Relaxed structures: In(101) on La2SiO5(100) (X1 oxyorthosilicate structure)

The metal film is strained to fit the substrate, and the learned potential PET-MAD placed it. DFT then relaxed the substrate's upper half and the film's two nearest planes, with the rest of the film rigid.

The strained film alone (48 In atoms), relaxed in r2SCAN+rVV10:
48
Lattice="-7.4629 7.0313 0 -7.4629 -7.0313 0 0 0 29.3612" pbc="T T F"
In -5.54 -5.088 14.453
In -5.843 -1.778 14.642
In -13.223 -1.375 14.636
In -5.371 1.979 14.851
In -10.802 -2.994 15.304
In -7.808 3.624 15.345
In -7.817 0.332 15.362
In -3.44 -0.147 15.456
In -0.589 0.347 15.513
In -10.718 3.737 15.464
In -10.763 0.224 15.584
In -7.954 -3.611 15.655
In -5.396 3.451 17.771
In -5.856 0.54 17.949
In -6.495 -2.365 18.083
In -11.553 2.252 18.066
In -7.796 5.709 18.133
In -7.052 -5.364 18.177
In -9.706 -2.909 18.236
In -3.454 -1.765 18.2
In -12.221 -0.702 18.167
In -8.989 -0.091 18.232
In -2.752 1.226 18.175
In -8.505 2.801 18.22
In -7.159 -5.333 21.151
In -9.646 -2.989 21.151
In -6.537 -2.403 21.151
In -3.427 -1.817 21.151
In -12.134 -0.645 21.151
In -9.024 -0.059 21.151
In -5.915 0.527 21.151
In -2.805 1.113 21.151
In -11.512 2.284 21.151
In -8.402 2.87 21.151
In -5.293 3.456 21.151
In -7.78 5.8 21.151
In -7.962 -3.518 23.85
In -4.852 -2.932 23.85
In -10.449 -1.174 23.85
In -7.34 -0.588 23.85
In -4.23 -0.002 23.85
In -1.121 0.584 23.85
In -12.937 1.17 23.85
In -9.827 1.755 23.85
In -6.718 2.341 23.85
In -3.608 2.927 23.85
In -9.206 4.685 23.85
In -6.096 5.271 23.85

The substrate's slab alone (16 La, 40 O and 8 Si atoms), relaxed in r2SCAN+rVV10:
64
Lattice="-7.4629 7.0313 0 -7.4629 -7.0313 0 0 0 29.3612" pbc="T T F"
O -7.01 -4.949 5.517
O -9.521 -3.655 5.5
O -11.643 -1.433 5.518
O -4.18 -1.433 5.518
O -9.131 -0.139 5.501
O -1.668 -0.139 5.501
O -7.01 2.082 5.517
O -9.521 3.376 5.5
La -4.406 -3.76 5.561
La -14.246 -0.244 5.561
La -6.784 -0.244 5.561
La -4.406 3.272 5.561
Si -8.054 -3.838 6.141
Si -10.599 -0.322 6.142
Si -3.137 -0.322 6.142
Si -8.054 3.193 6.141
O -7.038 -2.515 6.192
O -11.616 1.001 6.192
O -4.153 1.001 6.192
O -7.038 4.517 6.192
O -8.333 -4.089 7.773
O -4.633 -3.725 7.822
O -10.321 -0.572 7.774
O -2.858 -0.572 7.774
O -14.023 -0.21 7.823
O -6.56 -0.21 7.823
O -8.333 2.943 7.773
O -4.633 3.306 7.822
La -6.54 -2.526 8.697
La -12.117 0.99 8.697
La -4.654 0.99 8.697
La -6.54 4.506 8.697
La -10.256 -2.745 8.993
La -8.4 0.771 8.993
La -0.937 0.771 8.993
La -10.256 4.287 8.993
O -8.354 -1.576 9.84
O -10.302 1.939 9.839
O -2.839 1.939 9.839
O -8.354 5.455 9.84
O -6.592 -4.746 9.889
O -12.065 -1.23 9.888
O -4.602 -1.23 9.888
O -6.592 2.285 9.889
O -7.892 -6.292 11.488
Si -6.869 -4.974 11.528
O -10.765 -2.777 11.487
O -3.303 -2.777 11.487
Si -11.788 -1.459 11.527
Si -4.325 -1.459 11.527
O -7.892 0.739 11.488
Si -6.869 2.057 11.528
O -7.909 -3.852 12.134
La -8.129 -1.538 12.107
O -10.749 -0.337 12.134
O -3.286 -0.337 12.134
La -10.529 1.978 12.107
La -3.066 1.978 12.107
O -7.909 3.179 12.134
La -8.128 5.493 12.107
O -5.788 -1.633 12.178
O -12.87 1.883 12.179
O -5.407 1.883 12.179
O -5.788 5.398 12.178

The strained film alone (48 In atoms), relaxed in r2SCAN+rVV10:
48
Lattice="-7.4629 7.0313 0 -7.4629 -7.0313 0 0 0 29.3612" pbc="T T F"
In -9.503 -4.53 14.192
In -6.394 -3.944 14.192
In -11.991 -2.186 14.192
In -8.882 -1.6 14.192
In -5.772 -1.014 14.192
In -2.663 -0.429 14.192
In -14.479 0.157 14.192
In -11.369 0.743 14.192
In -8.26 1.329 14.192
In -5.15 1.915 14.192
In -10.747 3.673 14.192
In -7.638 4.259 14.192
In -7.827 -5.015 16.992
In -4.718 -4.429 16.992
In -10.315 -2.672 16.992
In -7.205 -2.086 16.992
In -4.096 -1.5 16.992
In -0.986 -0.914 16.992
In -12.802 -0.328 16.992
In -9.693 0.258 16.992
In -6.583 0.844 16.992
In -3.474 1.43 16.992
In -9.071 3.188 16.992
In -5.961 3.774 16.992
In -6.067 -5.451 19.803
In -8.555 -3.107 19.803
In -5.445 -2.521 19.803
In -2.336 -1.935 19.803
In -11.042 -0.763 19.803
In -7.933 -0.177 19.803
In -4.823 0.409 19.803
In -1.714 0.995 19.803
In -10.42 2.167 19.803
In -7.311 2.752 19.803
In -4.201 3.339 19.803
In -6.689 5.682 19.803
In -7.492 -6.566 22.502
In -9.98 -4.222 22.502
In -6.87 -3.636 22.502
In -3.761 -3.05 22.502
In -12.467 -1.878 22.502
In -9.358 -1.292 22.502
In -6.248 -0.706 22.502
In -3.139 -0.12 22.502
In -11.845 1.052 22.502
In -8.736 1.638 22.502
In -5.626 2.223 22.502
In -8.114 4.567 22.502
